Relaxed surfaces of CuNiO2 (C2/m)

Miller indices refer to the conventional cell with roughly a = 5.5 Å, b = 2.8 Å, c = 5.7 Å, beta = 120.1°. A slab's termination, or an adsorbate's site, needn't be the most stable one. Unless it was free, the lattice is the bulk crystal's, which may come from another functional.

A (10-1) slab (6 Cu, 6 Ni and 12 O atoms), relaxed in r2SCAN+U:
24
Lattice="2.8258 0 0 0 5.6025 0 0 0 27.0754" pbc="T T F"
O 0 3.088 7.249
Cu 1.413 4.432 7.423
Ni 1.413 1.686 7.592
O 0 0.177 7.763
O 1.413 1.796 9.595
Ni 0 0.31 9.892
Cu 0 3.13 9.9
O 1.413 4.436 10.266
O 0 0.536 11.945
Cu 1.413 1.846 12.325
Ni 1.413 4.651 12.325
O 0 3.157 12.704
O 1.413 4.885 14.371
Cu 0 0.593 14.751
Ni 0 3.39 14.751
O 1.413 1.904 15.131
O 0 3.605 16.81
Ni 1.413 2.129 17.183
Cu 1.413 4.911 17.175
O 0 0.643 17.481
O 1.413 2.262 19.312
Ni 0 0.753 19.484
Cu 0 3.61 19.652
O 1.413 4.954 19.827
